Relaxed surfaces of Nb2C (Fd-3m)

Miller indices refer to the conventional cell with roughly a = 8.8 Å. A slab's termination, or an adsorbate's site, needn't be the most stable one. Unless it was free, the lattice is the bulk crystal's, which may come from another functional.

A (100) slab (12 C and 24 Nb atoms), relaxed in r2SCAN:
36
Lattice="6.2189 0 0 0 6.2189 0 0 0 25.8015" pbc="T T F"
C 1.555 1.547 7.292
C 1.555 4.672 7.292
Nb 0.093 3.109 7.493
Nb 3.017 3.109 7.493
Nb 0.076 0 7.589
Nb 3.034 0 7.589
Nb 1.555 1.549 9.611
Nb 4.664 1.594 9.628
C 0.004 3.109 9.618
C 3.105 3.109 9.618
Nb 4.664 4.625 9.628
Nb 1.555 4.67 9.611
Nb 3.126 0 11.828
Nb 6.203 0 11.828
C 4.664 1.551 11.808
Nb 3.117 3.109 11.779
Nb 6.211 3.109 11.779
C 4.664 4.668 11.808
C 3.114 0 13.993
C 6.215 0 13.993
Nb 1.555 1.547 14.023
Nb 4.664 1.539 13.974
Nb 1.555 4.672 14.023
Nb 4.664 4.68 13.974
Nb 0.039 0 16.174
Nb 3.07 0 16.174
C 1.555 1.559 16.183
Nb 3.116 3.109 16.19
Nb 6.213 3.109 16.19
C 1.555 4.66 16.183
Nb 4.664 1.63 18.213
Nb 4.664 4.589 18.213
Nb 1.555 1.647 18.309
Nb 1.555 4.571 18.309
C 3.117 3.109 18.509
C 6.211 3.109 18.509

A (111) slab (12 C and 24 Nb atoms), relaxed in r2SCAN with the first 12 atoms held:
36
Lattice="6.2189 0 0 -3.1095 5.3857 0 0 0 28.7357" pbc="T T F"
C -1.555 4.488 12.468
Nb -1.555 2.716 13.745
Nb -3.09 5.374 13.745
Nb -0.02 5.374 13.745
Nb 1.555 2.693 13.761
C 1.555 0.898 15.007
C 0 3.59 15.007
C 3.109 3.59 15.007
Nb 0.02 1.807 16.268
Nb 3.09 1.807 16.268
Nb -1.555 4.488 16.252
Nb 1.555 4.465 16.268
C 4.664 0.898 7.548
Nb -0.048 1.768 8.626
Nb 3.157 1.768 8.626
Nb 1.555 4.543 8.626
Nb -1.555 4.488 8.776
C 3.121 0.006 9.889
C 6.208 0.006 9.889
C 4.664 2.68 9.889
Nb 4.664 0.898 11.144
Nb 1.555 0.888 11.192
Nb -0.009 3.596 11.192
Nb 3.118 3.596 11.192
C 1.555 2.693 17.538
Nb 1.555 0.911 18.832
Nb 0.012 3.584 18.832
Nb 3.097 3.584 18.832
Nb 4.664 0.898 18.873
C -0.001 1.795 20.106
C 3.11 1.795 20.106
C 1.555 4.489 20.106
Nb -1.555 2.716 21.279
Nb 1.555 2.693 21.268
Nb -3.09 5.374 21.279
Nb -0.02 5.374 21.279

A (311) slab (32 C and 64 Nb atoms), relaxed in r2SCAN:
96
Lattice="10.7715 0 0 3.5905 11.9083 0 0 0 25.387" pbc="T T F"
C 4.647 6.726 7.563
Nb 10.62 4.9 8.159
Nb 12.389 10.9 8.17
Nb 9.636 1.97 8.419
Nb 5.229 4.992 8.365
Nb 6.093 7.844 8.355
Nb 11.373 7.936 8.398
C 10.575 0.034 8.607
C 11.509 3.052 8.599
C 12.33 6.021 8.567
C 13.212 9.02 8.571
Nb 4.137 1.96 8.685
C 7.094 5.98 8.729
Nb 6.85 10.98 8.69
C 5.153 0.08 8.77
Nb 3.344 7.118 9.11
Nb 2.442 4.188 9.322
Nb 4.187 10.057 9.32
Nb 6.924 1.096 9.461
Nb 1.514 1.164 9.505
Nb 7.939 4.158 9.474
Nb 8.795 7.027 9.471
Nb 9.643 10.16 9.455
C 9.744 5.188 10.056
C 11.497 11.142 10.056
Nb 9.732 0.294 10.721
Nb 10.678 3.294 10.719
Nb 11.564 6.27 10.703
Nb 12.417 9.241 10.698
Nb 5.404 3.241 10.793
Nb 7.188 9.202 10.788
Nb 6.198 6.248 10.877
Nb 4.367 0.311 10.997
C 1.74 4.379 11.325
C 3.491 10.282 11.32
C 6.269 1.359 11.492
C 7.17 4.365 11.472
C 8.042 7.291 11.467
C 8.95 10.291 11.487
Nb 2.72 2.525 11.929
Nb 3.569 5.404 11.94
Nb 4.456 8.415 11.933
Nb 5.342 11.282 11.923
Nb 8.966 5.42 12.048
Nb 10.728 11.377 12.05
Nb 8.057 2.458 12.079
Nb 9.826 8.392 12.072
C 4.514 3.574 12.7
C 6.258 9.417 12.687
Nb 10.815 1.614 13.337
Nb 11.717 4.599 13.315
Nb 12.577 7.57 13.339
Nb 13.486 10.533 13.308
Nb 7.202 7.586 13.447
Nb 5.43 1.709 13.464
Nb 6.316 4.576 13.454
Nb 8.052 10.466 13.458
C 1.821 2.7 13.9
C 2.729 5.7 13.92
C 3.601 8.625 13.915
C 4.503 11.632 13.895
C 7.281 2.709 14.067
C 9.032 8.611 14.062
Nb 2.814 0.772 14.39
Nb 4.573 6.742 14.51
Nb 3.583 3.788 14.599
Nb 5.368 9.75 14.594
Nb 8.221 0.789 14.666
Nb 9.126 3.75 14.689
Nb 9.979 6.721 14.684
Nb 10.865 9.697 14.668
C 10.046 1.849 15.331
C 11.799 7.803 15.331
Nb 1.129 2.831 15.932
Nb 1.976 5.964 15.916
Nb 2.832 8.833 15.913
Nb 9.257 11.826 15.882
Nb 3.847 11.895 15.926
Nb 6.585 2.934 16.067
Nb 8.33 8.803 16.065
Nb 7.428 5.873 16.277
C 2.028 1.003 16.617
Nb 3.921 2.011 16.697
C 3.677 7.011 16.658
Nb 6.635 11.031 16.702
C 7.377 1.049 16.78
C 8.331 3.97 16.816
C 9.213 6.97 16.82
C 10.034 9.939 16.788
Nb 4.679 5.147 17.032
Nb 10.17 5.055 16.989
Nb 5.543 7.999 17.022
Nb 11.907 11.021 16.968
Nb 9.154 2.091 17.217
Nb 10.922 8.091 17.228
C 6.124 6.265 17.824

A (210) slab (24 C and 48 Nb atoms), relaxed in r2SCAN:
72
Lattice="8.7949 0 0 -4.3974 9.833 0 0 0 25.6337" pbc="T T F"
C 0.007 6.091 7.373
Nb -0.205 0.983 7.546
C 6.552 1.156 7.484
Nb -2.044 5.916 7.565
Nb 2.062 6.28 7.619
Nb 4.485 0.883 7.769
C -0.006 2.868 8.345
C -2.222 7.834 8.291
Nb 6.652 2.968 8.549
Nb 4.467 7.811 8.481
Nb -0.051 7.898 8.515
Nb 2.104 2.735 8.654
Nb 0.029 4.847 9.178
C 2.228 4.851 9.185
Nb 4.398 4.894 9.346
Nb -2.234 9.699 9.348
Nb 2.129 9.798 9.344
C 4.352 9.768 9.364
Nb 2.218 6.815 10.306
C 4.425 6.846 10.346
Nb 0.02 1.888 10.411
C 6.627 1.937 10.432
Nb 4.472 1.969 10.388
Nb -2.165 6.834 10.379
C 4.423 3.943 11.33
Nb 2.233 3.962 11.254
Nb 4.4 8.806 11.317
Nb 6.612 3.917 11.402
C -2.204 8.826 11.365
Nb -0.021 8.866 11.362
Nb 2.224 0.967 12.303
Nb -0.002 5.877 12.331
C 2.192 5.884 12.303
Nb 4.393 5.891 12.279
C 4.404 0.996 12.355
Nb 6.588 1.02 12.371
Nb 4.396 2.973 13.303
C 6.59 2.966 13.331
Nb 2.19 7.83 13.263
Nb -2.173 7.883 13.331
C 0.006 7.853 13.279
Nb -0.004 2.958 13.355
Nb 2.215 4.932 14.231
Nb 0.003 0.044 14.316
C 2.193 0.023 14.269
C 0.025 4.907 14.303
Nb -0.021 9.816 14.271
Nb -2.165 4.888 14.38
Nb 0.074 6.881 15.245
C 2.23 6.913 15.201
Nb 4.417 6.962 15.223
C 0.027 2.004 15.287
Nb 2.232 2.015 15.255
Nb 6.615 2.035 15.327
Nb 0.001 3.956 16.288
Nb 2.129 8.885 16.29
C 4.352 8.915 16.27
Nb -2.234 8.983 16.286
C 6.625 3.999 16.449
Nb 4.427 4.002 16.455
Nb -2.293 6.114 16.98
Nb 4.346 0.951 17.119
Nb 2.255 5.882 17.084
Nb 0.07 1.038 17.152
C 2.176 1.016 17.342
C 4.392 5.982 17.289
Nb 0.087 7.966 17.865
Nb 6.46 2.57 18.015
Nb 2.354 2.933 18.069
C 2.155 7.694 18.149
Nb 4.192 7.867 18.088
C 4.404 2.759 18.26
